Relaxed crystal structures

NiAgZnBi2 (P4/nmm), relaxed in r2SCAN+rVV10:
{"group": "P4/nmm", "origin": 2, "cell": {"a": 3.231, "c": 19.38}, "sites": [["Ni", "2c", 0.25, 0.25, 0.0981], ["Ag", "2c", 0.25, 0.25, 0.5439], ["Zn", "2c", 0.25, 0.25, 0.9658], ["Bi", "2c", 0.25, 0.25, 0.3479], ["Bi", "2c", 0.25, 0.25, 0.818]]}

NiAgZnBi2 (R3m), relaxed in r2SCAN+rVV10:
{"group": "R3m", "cell": {"a": 4.178, "c": 21.174}, "sites": [["Bi", "3a", 0, 0, 0], ["Bi", "3a", 0, 0, 0.5042], ["Ni", "3a", 0, 0, 0.1215], ["Ag", "3a", 0, 0, 0.2544], ["Zn", "3a", 0, 0, 0.751]]}

NiAgZnBi2 (P1), relaxed in r2SCAN+rVV10:
{"group": "P1", "cell": {"a": 6.446, "b": 6.483, "c": 39.293, "alpha": 87.67, "beta": 92.3, "gamma": 89.11}, "sites": [["Ni", "1a", 0, 0, 0], ["Ni", "1a", 0.1856, 0.3795, -0.0015], ["Ni", "1a", 0.3866, 0.7889, 0.0043], ["Ni", "1a", 0.5864, 0.1974, -0.0009], ["Ni", "1a", 0.7702, 0.5785, -0.0003], ["Zn", "1a", 0.4903, 0.474, 0.0361], ["Zn", "1a", 0.7023, 0.885, 0.0332], ["Zn", "1a", 0.8955, 0.281, 0.0355], ["Zn", "1a", 0.0856, 0.6755, 0.0329], ["Zn", "1a", 0.2987, 0.0867, 0.0363], ["Ni", "1a", 0.005, -0.0316, 0.0702], ["Ni", "1a", 0.2005, 0.3748, 0.0709], ["Ni", "1a", 0.4029, 0.7712, 0.0704], ["Ni", "1a", 0.6074, 0.1686, 0.0708], ["Ni", "1a", 0.8015, 0.5746, 0.0701], ["Zn", "1a", 0.5128, 0.462, 0.1057], ["Zn", "1a", 0.7122, 0.8621, 0.1057], ["Zn", "1a", 0.9126, 0.2627, 0.1057], ["Zn", "1a", 0.1114, 0.6634, 0.1056], ["Zn", "1a", 0.3123, 0.0632, 0.1058], ["Ni", "1a", 0.0203, -0.0458, 0.1409], ["Ni", "1a", 0.222, 0.3542, 0.1409], ["Ni", "1a", 0.4203, 0.7535, 0.1407], ["Ni", "1a", 0.6218, 0.1534, 0.141], ["Ni", "1a", 0.821, 0.5539, 0.1406], ["Zn", "1a", 0.5313, 0.446, 0.1762], ["Zn", "1a", 0.7286, 0.8433, 0.1761], ["Zn", "1a", 0.9302, 0.2462, 0.1762], ["Zn", "1a", 0.1294, 0.6448, 0.1759], ["Zn", "1a", 0.33, 0.0445, 0.1761], ["Ag", "1a", 0.0398, -0.0665, 0.2214], ["Ag", "1a", 0.243, 0.3331, 0.2218], ["Ag", "1a", 0.4404, 0.734, 0.2218], ["Ag", "1a", 0.641, 0.1336, 0.2219], ["Ag", "1a", 0.8429, 0.5328, 0.2222], ["Ag", "1a", 0.5548, 0.4226, 0.2738], ["Ag", "1a", 0.7527, 0.8203, 0.2738], ["Ag", "1a", 0.9589, 0.2173, 0.2738], ["Ag", "1a", 0.1559, 0.6221, 0.274], ["Ag", "1a", 0.3507, 0.0185, 0.2742], ["Ag", "1a", 0.0672, -0.0904, 0.3276], ["Ag", "1a", 0.2694, 0.3028, 0.3266], ["Ag", "1a", 0.4652, 0.712, 0.3273], ["Ag", "1a", 0.6654, 0.1093, 0.324], ["Ag", "1a", 0.8705, 0.504, 0.3243], ["Bi", "1a", 0.6346, 0.3828, 0.3841], ["Bi", "1a", 0.7449, 0.8565, 0.386], ["Bi", "1a", 0.1616, 0.5734, 0.3829], ["Bi", "1a", -0.0309, -0.0921, 0.4671], ["Bi", "1a", 0.4831, 0.4128, 0.4678], ["Bi", "1a", 0.4384, 0.8817, 0.4569], ["Bi", "1a", 0.9595, 0.3764, 0.4613], ["Bi", "1a", 0.9679, 0.8635, 0.5474], ["Bi", "1a", 0.4768, 0.3619, 0.5473], ["Bi", "1a", 0.4927, -0.1038, 0.5382], ["Bi", "1a", 0.0027, 0.3958, 0.5417], ["Bi", "1a", 0.0194, -0.1255, 0.6329], ["Bi", "1a", 0.5199, 0.378, 0.6311], ["Bi", "1a", 0.488, 0.8476, 0.6239], ["Bi", "1a", 0.9905, 0.3432, 0.6255], ["Bi", "1a", 1.0115, 0.825, 0.7139], ["Bi", "1a", 0.5124, 0.3229, 0.7114], ["Bi", "1a", 0.5391, -0.1424, 0.7049], ["Bi", "1a", 0.0399, 0.3603, 0.706], ["Bi", "1a", 0.0555, -0.1705, 0.8011], ["Bi", "1a", 0.5566, 0.3321, 0.7954], ["Bi", "1a", 0.5254, 0.803, 0.7914], ["Bi", "1a", 1.0285, 0.3001, 0.7905], ["Bi", "1a", 1.045, 0.7758, 0.8809], ["Bi", "1a", 0.5488, 0.2787, 0.8745], ["Bi", "1a", 0.5729, -0.1883, 0.8705], ["Bi", "1a", 0.0751, 0.313, 0.8693], ["Bi", "1a", 0.439, 0.552, 0.9547], ["Bi", "1a", 0.3089, 0.0534, 0.9551], ["Bi", "1a", 0.8724, 0.2995, 0.9542]]}

NiAgZnBi2 (P1), relaxed in r2SCAN+rVV10:
{"group": "P1", "cell": {"a": 4.487, "b": 4.455, "c": 102.747, "alpha": 90.05, "beta": 90.16, "gamma": 120.14}, "sites": [["Zn", "1a", 0, 0, 0], ["Ni", "1a", 0.3511, 0.6623, 0.0013], ["Ni", "1a", 0.6694, 0.332, 0.0009], ["Zn", "1a", 0.3525, 0.0017, 0.0202], ["Ni", "1a", 0.6806, 0.6697, 0.0204], ["Ni", "1a", 0.0106, 0.333, 0.0203], ["Ni", "1a", 0.6712, 0.0039, 0.0402], ["Zn", "1a", -0.004, 0.6576, 0.0402], ["Zn", "1a", 0.3407, 0.3494, 0.0401], ["Zn", "1a", -0.0111, 0.0075, 0.0601], ["Ni", "1a", 0.3264, 0.6818, 0.0601], ["Ni", "1a", 0.6507, 0.3336, 0.0601], ["Ni", "1a", 0.3099, 0.0078, 0.0801], ["Zn", "1a", 0.6376, 0.6613, 0.08], ["Zn", "1a", -0.0156, 0.3553, 0.08], ["Zn", "1a", 0.6359, 0.0101, 0.0999], ["Ni", "1a", -0.0277, 0.6829, 0.1], ["Ni", "1a", 0.299, 0.3368, 0.0999], ["Ni", "1a", -0.0397, 0.0113, 0.1198], ["Zn", "1a", 0.2857, 0.6645, 0.1199], ["Zn", "1a", 0.6328, 0.3584, 0.1199], ["Zn", "1a", 0.2828, 0.0142, 0.1398], ["Ni", "1a", 0.6198, 0.6881, 0.1398], ["Ni", "1a", -0.0541, 0.3394, 0.1398], ["Ni", "1a", 0.5997, 0.0162, 0.1597], ["Zn", "1a", -0.0756, 0.6707, 0.1596], ["Zn", "1a", 0.2741, 0.3636, 0.1598], ["Zn", "1a", -0.0648, 0.0299, 0.1799], ["Ni", "1a", 0.2492, 0.6926, 0.1793], ["Ni", "1a", 0.5905, 0.344, 0.1796], ["Zn", "1a", 0.5476, 0.6704, 0.1977], ["Zn", "1a", -0.1067, 0.3616, 0.2006], ["Ag", "1a", 0.2333, 0.0266, 0.2087], ["Ag", "1a", 0.5843, 0.715, 0.2219], ["Ag", "1a", -0.0795, 0.3847, 0.2289], ["Ag", "1a", 0.2557, 0.0543, 0.2385], ["Ag", "1a", 0.5912, 0.7247, 0.2488], ["Ag", "1a", -0.073, 0.3945, 0.2573], ["Ag", "1a", 0.263, 0.0652, 0.2668], ["Ag", "1a", 0.5992, 0.7355, 0.2764], ["Ag", "1a", -0.0646, 0.4062, 0.2854], ["Ag", "1a", 0.2716, 0.0766, 0.2948], ["Ag", "1a", 0.6077, 0.747, 0.3042], ["Ag", "1a", -0.056, 0.4176, 0.3135], ["Ag", "1a", 0.28, 0.0877, 0.3226], ["Ag", "1a", 0.6162, 0.7583, 0.332], ["Ag", "1a", -0.0477, 0.4286, 0.3416], ["Ag", "1a", 0.2881, 0.0984, 0.3506], ["Bi", "1a", 0.6238, 0.7681, 0.3622], ["Bi", "1a", -0.0387, 0.4386, 0.386], ["Bi", "1a", 0.2974, 0.1083, 0.4023], ["Bi", "1a", 0.6354, 0.78, 0.426], ["Bi", "1a", -0.0285, 0.4495, 0.442], ["Bi", "1a", 0.3097, 0.1215, 0.4658], ["Bi", "1a", 0.6457, 0.791, 0.4818], ["Bi", "1a", -0.016, 0.4629, 0.5056], ["Bi", "1a", 0.32, 0.1324, 0.5215], ["Bi", "1a", 0.6582, 0.8043, 0.5453], ["Bi", "1a", -0.0058, 0.4738, 0.5612], ["Bi", "1a", 0.3324, 0.1456, 0.5849], ["Bi", "1a", 0.6685, 0.8151, 0.6009], ["Bi", "1a", 0.0066, 0.4868, 0.6246], ["Bi", "1a", 0.3427, 0.1564, 0.6405], ["Bi", "1a", 0.6808, 0.8281, 0.6643], ["Bi", "1a", 0.0169, 0.4977, 0.6802], ["Bi", "1a", 0.3549, 0.1693, 0.704], ["Bi", "1a", 0.6911, 0.8389, 0.7199], ["Bi", "1a", 0.0289, 0.5105, 0.7436], ["Bi", "1a", 0.3652, 0.1801, 0.7595], ["Bi", "1a", 0.7027, 0.8515, 0.7833], ["Bi", "1a", 0.0392, 0.5213, 0.7992], ["Bi", "1a", 0.3757, 0.1922, 0.8229], ["Bi", "1a", 0.7128, 0.8622, 0.8389], ["Bi", "1a", 0.0471, 0.5318, 0.8625], ["Bi", "1a", 0.3854, 0.2025, 0.8786], ["Bi", "1a", 0.7152, 0.8692, 0.9021], ["Bi", "1a", 0.0557, 0.5408, 0.9183], ["Bi", "1a", 0.3768, 0.2028, 0.9414], ["Bi", "1a", 0.7206, 0.8755, 0.9579], ["Bi", "1a", 0.0279, 0.5296, 0.98]]}

NiAgZnBi2 (P1), relaxed in r2SCAN+rVV10:
{"group": "P1", "cell": {"a": 4.231, "b": 5.397, "c": 79.251, "alpha": 89.16, "beta": 91.55, "gamma": 90}, "sites": [["Ni", "1a", 0, 0, 0], ["Ni", "1a", 0.0004, 0.5011, 0.0001], ["Zn", "1a", 0.4847, 0.2502, 0.002], ["Zn", "1a", 0.5038, 0.7499, 0.0014], ["Ni", "1a", 0.4434, -0.0071, 0.0273], ["Ni", "1a", 0.4436, 0.4962, 0.0273], ["Zn", "1a", 0.9444, 0.2448, 0.0261], ["Zn", "1a", 0.9431, 0.7449, 0.0262], ["Ni", "1a", 0.8666, -0.0101, 0.0521], ["Ni", "1a", 0.8669, 0.4885, 0.0521], ["Zn", "1a", 0.3651, 0.239, 0.0526], ["Zn", "1a", 0.364, 0.7391, 0.0528], ["Ni", "1a", 0.2932, -0.0158, 0.0783], ["Ni", "1a", 0.2933, 0.4829, 0.0783], ["Zn", "1a", 0.7937, 0.2335, 0.078], ["Zn", "1a", 0.7942, 0.7337, 0.0779], ["Ni", "1a", 0.7157, -0.0224, 0.1038], ["Ni", "1a", 0.7157, 0.4784, 0.1038], ["Zn", "1a", 0.2154, 0.228, 0.1039], ["Zn", "1a", 0.2159, 0.728, 0.1038], ["Ni", "1a", 0.1424, -0.0283, 0.1295], ["Ni", "1a", 0.1425, 0.4732, 0.1295], ["Zn", "1a", 0.6422, 0.2224, 0.1296], ["Zn", "1a", 0.6422, 0.7224, 0.1296], ["Ni", "1a", 0.5703, -0.0331, 0.1554], ["Ni", "1a", 0.5705, 0.4667, 0.1554], ["Zn", "1a", 0.0732, 0.217, 0.155], ["Zn", "1a", 0.073, 0.7168, 0.1551], ["Ni", "1a", 0.9912, -0.0375, 0.1801], ["Ni", "1a", 0.9912, 0.4605, 0.1801], ["Zn", "1a", 0.5031, 0.2112, 0.1815], ["Zn", "1a", 0.5035, 0.7111, 0.1815], ["Ag", "1a", 0.309, -0.0452, 0.2084], ["Ag", "1a", 0.3095, 0.4553, 0.2085], ["Ag", "1a", 0.822, 0.2011, 0.2255], ["Ag", "1a", 0.8225, 0.7012, 0.2258], ["Ag", "1a", 0.3346, -0.0534, 0.2442], ["Ag", "1a", 0.3346, 0.447, 0.2442], ["Ag", "1a", 0.8446, 0.1925, 0.2623], ["Ag", "1a", 0.8451, 0.6922, 0.2628], ["Ag", "1a", 0.3542, -0.0627, 0.2807], ["Ag", "1a", 0.3543, 0.4387, 0.2806], ["Ag", "1a", 0.8633, 0.1839, 0.2984], ["Ag", "1a", 0.8636, 0.6838, 0.2996], ["Ag", "1a", 0.3727, -0.0711, 0.3174], ["Ag", "1a", 0.3725, 0.4312, 0.3173], ["Ag", "1a", 0.881, 0.1763, 0.3338], ["Ag", "1a", 0.8821, 0.6781, 0.3361], ["Bi", "1a", 0.3956, -0.0207, 0.3608], ["Bi", "1a", 0.8992, 0.3884, 0.3675], ["Bi", "1a", 0.9191, 0.4963, 0.407], ["Bi", "1a", 0.4174, 0.8922, 0.4038], ["Bi", "1a", 0.4385, 0.9759, 0.4443], ["Bi", "1a", 0.9398, 0.3714, 0.4467], ["Bi", "1a", 0.9607, 0.4659, 0.4868], ["Bi", "1a", 0.4601, 0.862, 0.4856], ["Bi", "1a", 0.4812, 0.9476, 0.526], ["Bi", "1a", 0.9819, 0.3436, 0.527], ["Bi", "1a", 1.0029, 0.4347, 0.5673], ["Bi", "1a", 0.5028, 0.8306, 0.5669], ["Bi", "1a", 0.5236, 0.9194, 0.6072], ["Bi", "1a", 1.024, 0.3157, 0.6077], ["Bi", "1a", 1.045, 0.4077, 0.6481], ["Bi", "1a", 0.5451, 0.8034, 0.6479], ["Bi", "1a", 0.5657, 0.8944, 0.6883], ["Bi", "1a", 1.0662, 0.2907, 0.6886], ["Bi", "1a", 1.0868, 0.3833, 0.729], ["Bi", "1a", 0.5871, 0.7794, 0.7289], ["Bi", "1a", 0.6074, 0.8722, 0.7693], ["Bi", "1a", 1.1081, 0.2676, 0.7694], ["Bi", "1a", 1.1282, 0.3601, 0.8101], ["Bi", "1a", 0.6289, 0.758, 0.81], ["Bi", "1a", 0.6483, 0.8518, 0.85], ["Bi", "1a", 1.1495, 0.2452, 0.8501], ["Bi", "1a", 0.6708, -0.2623, 0.8917], ["Bi", "1a", 0.1697, 0.3372, 0.8917], ["Bi", "1a", 0.1916, 0.2264, 0.9305], ["Bi", "1a", 0.6918, -0.1705, 0.9306], ["Bi", "1a", 0.7789, 0.2592, 0.9716], ["Bi", "1a", 0.159, 0.7553, 0.971]]}

NiAgZnBi2 (P1), relaxed in r2SCAN+rVV10:
{"group": "P1", "cell": {"a": 5.19, "b": 4.877, "c": 84.949, "alpha": 90.81, "beta": 91.07, "gamma": 58.06}, "sites": [["Ni", "1a", 0, 0, 0], ["Ni", "1a", 0.4992, -0.0033, 0.0004], ["Zn", "1a", -0.0054, 0.5048, -0.0023], ["Zn", "1a", 0.5035, 0.4878, -0.002], ["Ni", "1a", 0.7804, 0.4493, 0.023], ["Ni", "1a", 0.2802, 0.4471, 0.0229], ["Zn", "1a", 0.7843, 0.9434, 0.0242], ["Zn", "1a", 0.2824, 0.9432, 0.0243], ["Ni", "1a", 0.5799, 0.8654, 0.0486], ["Ni", "1a", 0.0786, 0.8651, 0.0486], ["Zn", "1a", 0.5777, 0.3675, 0.0476], ["Zn", "1a", 0.0784, 0.3666, 0.0477], ["Ni", "1a", 0.3854, 0.268, 0.0722], ["Ni", "1a", 0.8845, 0.268, 0.0722], ["Zn", "1a", 0.3857, 0.7668, 0.0729], ["Zn", "1a", 0.8863, 0.7659, 0.0729], ["Ni", "1a", 0.1841, 0.6851, 0.0974], ["Ni", "1a", 0.6835, 0.6848, 0.0974], ["Zn", "1a", 0.1827, 0.187, 0.0967], ["Zn", "1a", 0.6827, 0.1864, 0.0967], ["Ni", "1a", 0.9887, 0.089, 0.1209], ["Ni", "1a", 0.4886, 0.0887, 0.121], ["Zn", "1a", 0.9904, 0.5868, 0.122], ["Zn", "1a", 0.49, 0.5866, 0.122], ["Ni", "1a", 0.7872, 0.507, 0.1466], ["Ni", "1a", 0.2884, 0.5049, 0.1468], ["Zn", "1a", 0.7874, 1.011, 0.1452], ["Zn", "1a", 0.2819, 1.0112, 0.1452], ["Ni", "1a", 0.5776, 0.9392, 0.1685], ["Ni", "1a", 0.0775, 0.9396, 0.1697], ["Zn", "1a", 0.5777, 0.4406, 0.1717], ["Zn", "1a", 0.0775, 0.4408, 0.1717], ["Ag", "1a", -0.0817, 0.275, 0.1982], ["Ag", "1a", 0.247, 0.6169, 0.1984], ["Ag", "1a", 0.5809, 0.9481, 0.1983], ["Ag", "1a", 0.237, 0.2823, 0.2262], ["Ag", "1a", 0.573, 0.6133, 0.2261], ["Ag", "1a", -0.0964, 0.9472, 0.2261], ["Ag", "1a", 0.5623, 0.2808, 0.254], ["Ag", "1a", -0.1059, 0.615, 0.2541], ["Ag", "1a", 0.2275, 0.9478, 0.2538], ["Ag", "1a", -0.1139, 0.2799, 0.2818], ["Ag", "1a", 0.2176, 0.6158, 0.2817], ["Ag", "1a", 0.5498, 0.9486, 0.2818], ["Ag", "1a", 0.2099, 0.2801, 0.3094], ["Ag", "1a", 0.5358, 0.6176, 0.3093], ["Ag", "1a", -0.1217, 0.9497, 0.3096], ["Ag", "1a", 0.5108, 0.2866, 0.3371], ["Bi", "1a", -0.129, 0.5841, 0.3396], ["Bi", "1a", 0.0353, 0.9787, 0.3628], ["Bi", "1a", 0.4589, 0.293, 0.3823], ["Bi", "1a", 0.6903, 0.6384, 0.4032], ["Bi", "1a", 0.1283, 0.9681, 0.4235], ["Bi", "1a", 0.3657, 0.3082, 0.4439], ["Bi", "1a", -0.1948, 0.6392, 0.4644], ["Bi", "1a", 0.0444, 0.9771, 0.4848], ["Bi", "1a", 0.4841, 0.3089, 0.5053], ["Bi", "1a", 0.7235, 0.6462, 0.5257], ["Bi", "1a", 0.1636, 0.9782, 0.5462], ["Bi", "1a", 0.4035, 0.315, 0.5666], ["Bi", "1a", -0.1565, 0.6471, 0.5871], ["Bi", "1a", 0.0832, 0.9839, 0.6075], ["Bi", "1a", 0.5234, 0.3161, 0.628], ["Bi", "1a", 0.7634, 0.6527, 0.6484], ["Bi", "1a", 0.2037, 0.9849, 0.6689], ["Bi", "1a", 0.4436, 0.3218, 0.6893], ["Bi", "1a", -0.1159, 0.6538, 0.7099], ["Bi", "1a", 0.1242, 0.9909, 0.7302], ["Bi", "1a", 0.565, 0.3227, 0.7508], ["Bi", "1a", 0.8054, 0.6599, 0.7711], ["Bi", "1a", 0.2467, 0.9916, 0.7917], ["Bi", "1a", 0.4873, 0.3294, 0.812], ["Bi", "1a", -0.0707, 0.6606, 0.8327], ["Bi", "1a", 0.1703, 0.9992, 0.8528], ["Bi", "1a", 0.6125, 0.3295, 0.8735], ["Bi", "1a", 0.8532, 0.669, 0.8937], ["Bi", "1a", 0.2934, 0.9999, 0.9143], ["Bi", "1a", 0.5347, 0.341, 0.9345], ["Bi", "1a", -0.034, 0.6696, 0.9552], ["Bi", "1a", 0.2656, 0.9887, 0.9729]]}

NiAgZnBi2 (P1), relaxed in r2SCAN+rVV10:
{"group": "P1", "cell": {"a": 4.363, "b": 4.339, "c": 97.116, "alpha": 91.96, "beta": 90.63, "gamma": 76.1}, "sites": [["Ni", "1a", 0, 0, 0], ["Ni", "1a", 0.4914, 0.4815, -0.0001], ["Zn", "1a", 0.5017, -0.0083, 0.0118], ["Zn", "1a", -0.0017, 0.5013, 0.0131], ["Ni", "1a", 0.0024, 0.0074, 0.026], ["Ni", "1a", 0.5021, 0.5035, 0.0259], ["Zn", "1a", 0.5033, 0.0143, 0.039], ["Zn", "1a", 0.0036, 0.516, 0.0393], ["Ni", "1a", 0.0042, 0.0254, 0.0525], ["Ni", "1a", 0.5047, 0.5246, 0.0525], ["Zn", "1a", 0.5052, 0.0349, 0.0657], ["Zn", "1a", 0.0052, 0.5353, 0.0658], ["Ni", "1a", 0.0059, 0.0454, 0.0791], ["Ni", "1a", 0.5058, 0.5453, 0.079], ["Zn", "1a", 0.5065, 0.0556, 0.0923], ["Zn", "1a", 0.0064, 0.5555, 0.0924], ["Ni", "1a", 0.0072, 0.0656, 0.1056], ["Ni", "1a", 0.507, 0.5659, 0.1056], ["Zn", "1a", 0.5078, 0.0761, 0.1189], ["Zn", "1a", 0.0076, 0.5759, 0.1189], ["Ni", "1a", 0.0085, 0.086, 0.1322], ["Ni", "1a", 0.5082, 0.5863, 0.1322], ["Zn", "1a", 0.5091, 0.0964, 0.1454], ["Zn", "1a", 0.0089, 0.5961, 0.1454], ["Ni", "1a", 0.0099, 0.1062, 0.1588], ["Ni", "1a", 0.5095, 0.6066, 0.1588], ["Zn", "1a", 0.5106, 0.1165, 0.1719], ["Zn", "1a", 0.0103, 0.6162, 0.1719], ["Ni", "1a", 0.0115, 0.1263, 0.1853], ["Ni", "1a", 0.511, 0.6267, 0.1853], ["Zn", "1a", 0.5122, 0.1363, 0.1983], ["Zn", "1a", 0.0119, 0.6361, 0.1983], ["Ag", "1a", 0.0132, 0.1486, 0.2148], ["Ag", "1a", 0.5129, 0.6486, 0.2148], ["Ag", "1a", 0.5144, 0.1632, 0.2341], ["Ag", "1a", 0.0142, 0.6628, 0.2341], ["Ag", "1a", 0.0156, 0.1769, 0.2531], ["Ag", "1a", 0.5156, 0.6771, 0.253], ["Ag", "1a", 0.5168, 0.1912, 0.2719], ["Ag", "1a", 0.0168, 0.6908, 0.272], ["Ag", "1a", 0.018, 0.2046, 0.291], ["Ag", "1a", 0.5181, 0.7053, 0.2909], ["Ag", "1a", 0.5195, 0.22, 0.3099], ["Ag", "1a", 0.019, 0.7178, 0.3099], ["Ag", "1a", 0.0217, 0.2278, 0.3289], ["Ag", "1a", 0.5192, 0.7375, 0.3288], ["Ag", "1a", 0.5451, 0.2683, 0.348], ["Ag", "1a", -0.0031, 0.7174, 0.3486], ["Bi", "1a", 0.0899, 1.1966, 0.3688], ["Bi", "1a", 0.5393, 0.5503, 0.387], ["Bi", "1a", 0.8307, 1.0142, 0.4063], ["Bi", "1a", 0.3106, 1.2599, 0.4273], ["Bi", "1a", 0.5997, 0.7278, 0.4461], ["Bi", "1a", 0.0814, 0.9734, 0.467], ["Bi", "1a", 0.3644, 0.4447, 0.486], ["Bi", "1a", 0.8422, 0.703, 0.5066], ["Bi", "1a", 0.1155, 1.1781, 0.5259], ["Bi", "1a", 0.5899, 0.4467, 0.5462], ["Bi", "1a", 0.8569, 0.9248, 0.5658], ["Bi", "1a", 0.3294, 1.1967, 0.5858], ["Bi", "1a", 0.5949, 0.6759, 0.6055], ["Bi", "1a", 0.0668, 0.9477, 0.6255], ["Bi", "1a", 0.3334, 0.4268, 0.6452], ["Bi", "1a", 0.8059, 0.6971, 0.6653], ["Bi", "1a", 0.0739, 1.1754, 0.6849], ["Bi", "1a", 0.5474, 0.4447, 0.705], ["Bi", "1a", 0.8171, 0.9218, 0.7245], ["Bi", "1a", 0.2917, 0.1895, 0.7448], ["Bi", "1a", 0.5638, 0.6651, 0.7642], ["Bi", "1a", 0.0406, 0.9298, 0.7847], ["Bi", "1a", 0.3178, 0.4023, 0.8038], ["Bi", "1a", 0.7989, 0.6587, 0.8246], ["Bi", "1a", 0.0865, 0.126, 0.8433], ["Bi", "1a", 0.574, 0.3663, 0.8647], ["Bi", "1a", 0.8755, 0.8268, 0.8828], ["Bi", "1a", 0.3709, 0.0463, 0.9049], ["Bi", "1a", 0.6828, 0.5, 0.9225], ["Bi", "1a", 0.1845, 0.7089, 0.9451], ["Bi", "1a", 0.5034, 0.1536, 0.9627], ["Bi", "1a", 0.9753, 0.5023, 0.9834]]}

NiAgZnBi2 (Cm), relaxed in r2SCAN+rVV10:
{"group": "Cm", "cell": {"a": 12.851, "b": 3.98, "c": 16.359, "beta": 95.24}, "sites": [["Ni", "2a", 0, 0, 0], ["Ni", "2a", 0.0047, 0, 0.7095], ["Ni", "2a", 0.4906, 0, 0.3934], ["Ni", "2a", 0.4969, 0, 0.0982], ["Ag", "2a", 0.1649, 0, 0.6065], ["Ag", "2a", 0.312, 0, 0.4772], ["Ag", "2a", 0.4988, 0, 0.5923], ["Ag", "2a", 0.8272, 0, 0.6], ["Zn", "2a", 0.0072, 0, 0.8546], ["Zn", "2a", 0.4857, 0, 0.2438], ["Zn", "2a", 0.654, 0, 0.4916], ["Zn", "2a", 0.9819, 0, 0.4902], ["Bi", "2a", 0.12, 0, 0.3528], ["Bi", "2a", 0.1259, 0, 0.1464], ["Bi", "2a", 0.3705, 0, 0.9503], ["Bi", "2a", 0.3733, 0, 0.7412], ["Bi", "2a", 0.632, 0, 0.9718], ["Bi", "2a", 0.6372, 0, 0.7552], ["Bi", "2a", 0.8553, 0, 0.3354], ["Bi", "2a", 0.8629, 0, 0.1226]]}
